Relaxed point defects in P2O3 (P21)

Each is one defect in a periodic cell, named by the atoms that it adds and removes. Nearby atoms may have rearranged, and its site needn't be the most stable one. Unless it was free, the lattice is the bulk crystal's, which may come from another functional.

One interstitial P atom (O336P225, charge +1), loosely relaxed in r2SCAN+rVV10:
561
Lattice="9.7918 -13.6496 -0.0191 9.7918 13.6496 -0.0191 -2.1719 0 28.2224" pbc="T T T"
O 11.023 -9.921 0.108
P 8.576 -8.131 0.077
P 13.473 -8.13 0.067
O 6.126 -3.1 0.118
O 11.022 -3.099 0.111
O 15.919 -3.099 0.099
P 3.681 -1.307 0.087
P 8.577 -1.307 0.078
P 13.472 -1.307 0.068
P 18.368 -1.307 0.057
O 6.127 3.728 0.118
O 11.023 3.726 0.11
O 15.917 3.727 0.1
P 8.577 5.518 0.076
P 13.472 5.517 0.068
O 11.023 10.549 0.106
O 7.361 -8.073 1.189
O 9.798 -8.066 1.18
O 12.258 -8.072 1.178
O 2.466 -1.251 1.198
O 7.362 -1.25 1.189
O 4.902 -1.244 1.19
O 9.798 -1.243 1.181
O 12.258 -1.249 1.179
O 14.694 -1.243 1.17
O 17.154 -1.249 1.169
O 4.902 5.583 1.189
O 7.363 5.577 1.188
O 9.798 5.582 1.18
O 12.258 5.576 1.179
O 14.693 5.582 1.171
O 9.798 12.404 1.179
P 11.026 -9.013 1.385
P 6.13 -2.192 1.396
P 11.026 -2.191 1.387
P 15.922 -2.191 1.376
P 6.13 4.636 1.395
P 11.026 4.634 1.387
P 15.922 4.635 1.377
P 11.026 11.456 1.384
O 8.575 -10.824 1.473
O 3.685 -4.011 1.486
O 8.578 -4.005 1.479
O 13.475 -4.003 1.47
O 3.688 2.827 1.483
O 8.583 2.823 1.477
O 13.474 2.822 1.468
O 8.578 9.64 1.475
O 11.027 -9.669 2.696
O 6.13 -2.848 2.706
O 11.027 -2.845 2.699
O 15.924 -2.846 2.688
O 6.131 3.981 2.707
O 11.026 3.98 2.698
O 15.922 3.98 2.688
O 11.027 10.799 2.694
P 8.58 -11.468 2.788
P 3.687 -4.654 2.802
P 8.582 -4.647 2.795
P 13.478 -4.645 2.786
P 3.688 2.181 2.798
P 8.583 2.18 2.793
P 13.476 2.18 2.785
P 8.582 8.998 2.792
O 9.809 -12.416 2.998
O 4.915 -5.601 3.02
O 7.355 -5.596 3.017
O 9.811 -5.594 3.011
O 12.251 -5.593 3.007
O 14.706 -5.593 3.002
O 2.459 1.235 3.01
O 4.915 1.232 3.014
O 7.355 1.232 3.008
O 9.81 1.232 3.012
O 12.25 1.232 3.006
O 14.705 1.233 3
O 17.145 1.234 2.992
O 12.25 8.05 3.004
O 7.354 8.052 3.014
O 9.81 8.05 3.009
O 8.586 -10.563 4.065
P 6.137 -5.533 4.119
P 11.032 -5.528 4.109
O 3.69 -3.746 4.077
O 8.585 -3.74 4.071
O 13.481 -3.738 4.062
P 1.241 1.294 4.112
P 6.138 1.293 4.112
P 11.033 1.297 4.11
P 15.928 1.298 4.097
O 3.687 3.086 4.076
O 8.581 3.086 4.069
O 13.479 3.087 4.06
P 6.137 8.119 4.118
P 11.033 8.116 4.106
O 8.585 9.907 4.066
P 8.586 -8.941 4.317
P 3.696 -2.122 4.316
P 8.591 -2.118 4.318
P 13.484 -2.115 4.309
P 3.691 4.708 4.325
P 8.585 4.708 4.319
P 13.482 4.708 4.312
P 8.587 11.53 4.307
O 6.141 -7.146 4.375
O 11.033 -7.142 4.363
O 1.244 -0.321 4.359
O 6.144 -0.321 4.361
O 11.036 -0.317 4.363
O 15.93 -0.316 4.351
O 6.135 6.506 4.372
O 11.033 6.503 4.363
O 7.363 -9.014 5.41
O 9.817 -9.013 5.404
O 12.258 -9.009 5.4
O 2.469 -2.185 5.407
O 4.925 -2.19 5.404
O 7.366 -2.184 5.41
O 9.82 -2.188 5.405
O 12.262 -2.183 5.403
O 14.714 -2.185 5.396
O 17.156 -2.186 5.382
O 4.919 4.636 5.413
O 7.361 4.64 5.412
O 9.816 4.635 5.404
O 12.258 4.638 5.406
O 14.713 4.635 5.398
O 9.819 11.464 5.392
P 6.142 -8.068 5.648
P 11.037 -8.063 5.635
P 1.249 -1.238 5.636
P 6.143 -1.239 5.638
P 11.039 -1.238 5.638
P 15.937 -1.238 5.623
P 6.139 5.585 5.646
P 11.036 5.583 5.637
O 8.59 -6.266 5.818
O 13.484 -6.26 5.807
O 3.721 0.553 5.781
O 8.598 0.561 5.81
O 13.495 0.568 5.805
O 18.38 0.569 5.78
O 8.578 7.383 5.81
O 13.494 7.37 5.802
O 11.039 -7.401 6.941
O 1.253 -0.564 6.937
O 6.142 -0.572 6.941
O 11.043 -0.574 6.943
O 15.947 -0.576 6.93
O 11.036 6.25 6.941
O 6.147 -7.405 6.954
O 6.14 6.249 6.951
P 8.603 -12.514 7.136
P 13.488 -5.692 7.144
P 3.719 1.133 7.112
P 8.604 1.131 7.146
P 13.499 1.135 7.142
P 8.59 7.952 7.147
P 3.704 -5.705 7.155
P 8.594 -5.695 7.154
O 2.49 2.098 7.334
O 9.837 -11.573 7.385
O 4.93 -4.756 7.409
O 9.825 -4.754 7.41
O 14.72 -4.752 7.402
O 7.368 -4.749 7.415
O 12.262 -4.747 7.408
O 4.944 2.077 7.382
O 7.38 2.083 7.405
O 9.835 2.071 7.403
O 12.274 2.082 7.407
O 14.734 2.071 7.404
O 17.172 2.081 7.398
O 7.366 8.901 7.418
O 9.824 8.892 7.392
O 12.265 8.889 7.389
O 8.595 11.336 7.848
O 8.585 -9.14 7.88
O 3.697 -2.307 7.868
O 8.593 -2.313 7.88
O 13.495 -2.314 7.874
O 3.699 4.512 7.89
O 8.6 4.51 7.878
O 13.496 4.507 7.882
O 8.6 -6.607 8.425
O 13.493 -6.605 8.414
P 6.146 -4.629 8.41
P 11.043 -4.63 8.407
O 3.698 0.232 8.389
O 8.599 0.222 8.417
O 13.504 0.222 8.411
O 18.422 0.222 8.387
P 1.294 2.209 8.353
P 6.153 2.197 8.392
P 11.052 2.195 8.403
P 15.953 2.191 8.399
O 8.601 7.044 8.418
O 13.501 7.041 8.412
P 6.148 9.013 8.418
P 11.047 9.011 8.385
O 11.048 -9.915 8.663
O 6.136 -3.094 8.702
O 11.036 -3.097 8.705
O 15.936 -3.103 8.704
O 6.141 3.731 8.695
O 11.041 3.728 8.704
O 15.939 3.722 8.708
O 11.045 10.549 8.674
P 8.584 -8.112 8.887
P 3.693 -1.271 8.868
P 8.588 -1.282 8.886
P 13.486 -1.282 8.878
P 3.697 5.541 8.897
P 8.594 5.539 8.885
P 13.489 5.539 8.886
P 8.597 12.361 8.858
O 1.37 1.336 9.509
O 6.149 -5.489 9.575
O 11.049 -5.495 9.57
O 6.145 1.334 9.555
O 11.056 1.331 9.566
O 15.969 1.323 9.559
O 6.152 8.148 9.579
O 11.049 8.159 9.556
O 17.162 -1.275 9.823
O 7.368 -8.113 9.886
O 9.803 -8.144 9.891
O 12.259 -8.118 9.866
O 2.467 -1.278 9.86
O 4.904 -1.279 9.877
O 7.362 -1.286 9.873
O 9.799 -1.296 9.896
O 12.259 -1.279 9.861
O 14.698 -1.298 9.891
O 4.905 5.521 9.908
O 7.364 5.535 9.868
O 9.802 5.526 9.897
O 12.262 5.541 9.871
O 14.7 5.522 9.898
O 9.802 12.329 9.876
P 11.039 -9.161 10.126
P 1.258 -2.334 10.147
P 15.942 -2.307 10.142
P 6.143 -9.148 10.177
P 6.129 -2.313 10.153
P 11.035 -2.316 10.156
P 6.145 4.496 10.154
P 11.037 4.503 10.158
P 9.749 -12.276 11.878
P 3 3.938 12.924
P 12.992 -6.236 13.004
P 11.545 -4.522 13.036
P 13.02 -2.812 12.993
P 16.654 -1.04 12.995
P 6.66 2.266 13.027
P 8.117 3.983 13.045
P 6.673 5.713 13.049
P 6.73 9.108 13.023
P 8.144 -9.574 13.13
P 11.458 -7.892 13.063
P 8.137 -6.217 13.132
P 6.655 -4.543 13.095
P 3.22 -2.865 13.126
P 8.121 -2.836 13.078
P 1.725 -1.193 13.142
P 6.678 -1.11 13.094
P 11.577 -1.081 13.06
P 3.176 0.499 13.055
P 8.138 0.586 13.086
P 13.049 0.606 13.068
P 11.566 2.283 13.051
P 16.481 2.362 13.111
P 13.014 4.004 13.075
P 11.565 5.724 13.103
P 8.167 7.385 13.101
P 13.04 7.406 13.118
P 11.56 9.078 13.085
P 8.236 10.807 13.085
P 6.661 -7.893 13.179
P 1.558 2.076 13.243
P 8.272 -12.864 13.393
P 14.096 -2.787 14.976
P 15.58 -1.096 15.017
P 5.617 2.31 15.018
P 4.095 3.947 14.955
P 5.581 5.64 15.017
P 4.204 7.422 15.045
P 5.717 9.117 15.023
P 10.599 -7.926 15.133
P 5.707 -4.51 15.132
P 10.61 -4.483 15.078
P 4.23 -2.828 15.14
P 9.138 -2.795 15.094
P 5.68 -1.125 15.105
P 10.624 -1.123 15.099
P 4.201 0.571 15.075
P 9.154 0.579 15.102
P 14.08 0.58 15.075
P 10.592 2.307 15.077
P 15.469 2.349 15.108
P 9.105 3.981 15.076
P 13.981 4.024 15.107
P 10.583 5.662 15.125
P 9.139 7.384 15.137
P 10.607 9.096 15.12
P 9.128 10.786 15.15
P 9.099 -9.596 15.178
P 5.665 -7.943 15.192
P 4.23 -6.214 15.168
P 9.151 -6.199 15.153
P 0.832 -1.19 15.21
P 0.775 2.338 15.292
P -0.591 0.57 15.418
P 6.383 -5.734 18.024
P 11.271 -5.73 18.005
P 6.385 1.094 18.013
P 11.279 1.092 18.007
P 16.174 1.092 18.011
P 6.382 7.907 18.004
P 11.279 7.909 18.015
P 1.487 1.086 18.083
O 7.623 -11.538 18.29
O 2.716 -4.709 18.293
O 5.154 -4.701 18.31
O 7.613 -4.706 18.283
O 10.051 -4.693 18.298
O 12.511 -4.711 18.257
O 2.724 2.105 18.307
O 5.157 2.127 18.309
O 7.619 2.116 18.274
O 10.055 2.129 18.298
O 12.516 2.115 18.267
O 14.952 2.128 18.296
O 5.154 8.942 18.286
O 7.615 8.934 18.267
O 10.052 8.947 18.298
O 0.268 2.132 18.36
O 6.383 -8.904 18.622
O 11.259 -8.904 18.602
O 1.471 -2.059 18.627
O 6.371 -2.084 18.609
O 11.261 -2.079 18.596
O 16.167 -2.077 18.587
O 6.37 4.735 18.612
O 11.27 4.746 18.608
P 8.822 -11.516 19.316
P 3.931 -4.697 19.299
P 8.828 -4.691 19.288
P 13.726 -4.697 19.263
P 3.945 2.131 19.309
P 8.83 2.133 19.285
P 13.723 2.132 19.282
P 8.824 8.95 19.281
O 6.38 -6.505 19.481
O 11.276 -6.507 19.459
O 1.487 0.32 19.53
O 6.382 0.313 19.462
O 11.278 0.317 19.46
O 16.172 0.314 19.46
O 6.379 7.136 19.458
O 11.275 7.142 19.473
O 13.72 -3.193 19.731
O 13.716 3.637 19.747
O 8.812 -10.011 19.774
P 6.379 -8.037 19.783
P 11.27 -8.038 19.764
O 3.924 -3.192 19.767
O 8.82 -3.187 19.755
P 1.479 -1.221 19.809
P 6.378 -1.219 19.77
P 11.27 -1.217 19.76
P 16.168 -1.221 19.755
O 3.927 3.636 19.768
O 8.82 3.637 19.752
P 6.376 5.605 19.77
P 11.273 5.608 19.772
O 8.817 10.455 19.752
O 8.816 -12.549 20.318
O 3.927 -5.726 20.306
O 8.827 -5.721 20.294
O 13.724 -5.725 20.27
O 3.942 1.102 20.316
O 8.824 1.103 20.291
O 13.719 1.102 20.287
O 8.817 7.921 20.289
O 5.157 -8.158 20.778
O 7.596 -8.153 20.786
O 10.055 -8.153 20.767
O 0.258 -1.346 20.799
O 2.701 -1.346 20.797
O 5.158 -1.334 20.77
O 7.596 -1.334 20.768
O 10.054 -1.331 20.762
O 12.492 -1.342 20.754
O 14.948 -1.34 20.75
O 2.7 5.491 20.776
O 5.158 5.495 20.772
O 7.595 5.489 20.769
O 10.053 5.49 20.769
O 12.492 5.487 20.77
O 7.594 12.306 20.773
P 8.826 -9.094 21.04
P 3.938 -2.286 21.04
P 8.827 -2.276 21.025
P 13.721 -2.288 21.007
P 8.825 4.545 21.025
P 13.723 4.545 21.021
P 3.932 4.551 21.037
P 8.819 11.356 21.029
O 6.389 -10.81 21.237
O 1.488 -3.984 21.244
O 6.384 -3.985 21.233
O 11.277 -3.987 21.218
O 1.484 2.84 21.247
O 6.378 2.838 21.233
O 11.28 2.839 21.222
O 6.383 9.661 21.228
O 13.726 -2.861 22.341
O 8.837 -9.663 22.377
O 3.949 -2.857 22.375
O 8.833 -2.846 22.361
O 3.935 3.982 22.373
O 8.827 3.971 22.36
O 13.73 3.97 22.355
O 8.822 10.781 22.362
P 6.385 -4.653 22.536
P 11.279 -4.654 22.522
P 6.383 2.171 22.537
P 11.28 2.171 22.525
P 16.178 2.171 22.521
P 6.383 8.994 22.531
P 11.28 8.995 22.526
P 1.488 2.172 22.551
O 14.955 1.225 22.75
O 7.605 -12.428 22.775
O 2.709 -5.604 22.776
O 5.163 -5.601 22.768
O 7.605 -5.602 22.766
O 10.058 -5.601 22.757
O 12.5 -5.603 22.751
O 0.268 1.225 22.786
O 2.71 1.225 22.779
O 5.163 1.223 22.774
O 7.605 1.224 22.765
O 10.058 1.224 22.757
O 12.5 1.222 22.756
O 5.161 8.047 22.763
O 7.603 8.045 22.764
O 10.058 8.048 22.756
O 6.387 -10.56 23.816
P 13.73 -5.532 23.837
O 1.491 -3.738 23.823
O 6.388 -3.736 23.812
O 11.283 -3.735 23.798
P 13.73 1.29 23.842
O 1.492 3.091 23.826
O 6.386 3.091 23.812
O 11.282 3.089 23.801
P 8.833 8.115 23.849
O 6.384 9.912 23.807
P 8.835 -12.361 23.86
P 3.94 -5.534 23.861
P 8.836 -5.531 23.851
P 3.939 1.291 23.866
P 8.835 1.293 23.851
P 16.181 -2.124 24.042
P 6.39 -8.946 24.066
P 11.285 -8.944 24.057
O 3.942 -7.157 24.108
O 8.838 -7.154 24.101
P 1.493 -2.124 24.076
P 6.389 -2.122 24.063
P 11.285 -2.121 24.05
O -0.954 -0.336 24.119
O 3.939 -0.333 24.11
O 8.837 -0.33 24.098
O 13.734 -0.333 24.087
P 6.389 4.704 24.063
P 11.285 4.702 24.053
O 3.94 6.495 24.108
O 8.837 6.492 24.097
O 12.508 -2.187 25.148
O 14.964 -2.186 25.146
O 5.173 -9.008 25.17
O 7.613 -9.009 25.163
O 10.069 -9.006 25.161
O 0.276 -2.188 25.179
O 2.716 -2.188 25.173
O 5.173 -2.185 25.168
O 7.612 -2.185 25.161
O 10.068 -2.184 25.155
O 2.717 4.642 25.172
O 5.172 4.643 25.167
O 7.612 4.639 25.16
O 10.068 4.64 25.157
O 12.508 4.638 25.15
O 7.611 11.46 25.16
P 3.943 -8.062 25.385
P 8.84 -8.06 25.377
P -0.953 -1.242 25.396
P 3.944 -1.239 25.387
P 8.84 -1.237 25.374
P 13.735 -1.239 25.363
P 3.944 5.59 25.385
P 8.84 5.587 25.374
O 6.395 -6.26 25.47
O 11.29 -6.258 25.459
O 1.499 0.564 25.481
O 6.394 0.565 25.47
O 11.291 0.566 25.459
O 16.187 0.564 25.451
O 6.394 7.39 25.467
O 11.292 7.388 25.458
O 3.945 -7.417 26.7
O 8.842 -7.414 26.692
O -0.952 -0.596 26.71
O 3.946 -0.594 26.702
O 8.843 -0.593 26.69
O 13.738 -0.594 26.678
O 3.947 6.236 26.7
O 8.842 6.233 26.689
P 6.398 -5.603 26.78
P 11.293 -5.602 26.77
P 1.502 1.221 26.791
P 6.398 1.221 26.781
P 11.294 1.222 26.77
P 16.19 1.222 26.761
P 6.397 8.046 26.778
P 11.294 8.045 26.768
O 7.628 -11.483 26.985
O 2.732 -4.66 26.993
O 5.168 -4.659 26.988
O 7.628 -4.658 26.985
O 10.064 -4.658 26.979
O 12.524 -4.657 26.974
O 0.272 2.166 26.998
O 2.732 2.166 26.995
O 5.168 2.166 26.989
O 7.628 2.166 26.986
O 10.064 2.166 26.979
O 12.524 2.167 26.975
O 14.96 2.166 26.969
O 5.168 8.991 26.986
O 7.628 8.99 26.982
O 10.064 8.989 26.976
O 11.296 -6.509 28.047
O 11.296 0.314 28.047
O 16.192 0.315 28.039
O 11.295 7.138 28.046
P 8.849 -11.543 28.088
O 6.399 -6.51 28.057
P 3.952 -4.721 28.097
P 8.849 -4.72 28.089
P 13.745 -4.72 28.078
O 1.503 0.315 28.069
O 6.399 0.314 28.059
P 3.953 2.106 28.099
P 8.849 2.105 28.089
P 13.744 2.106 28.079
O 6.4 7.138 28.055
P 8.849 8.928 28.086
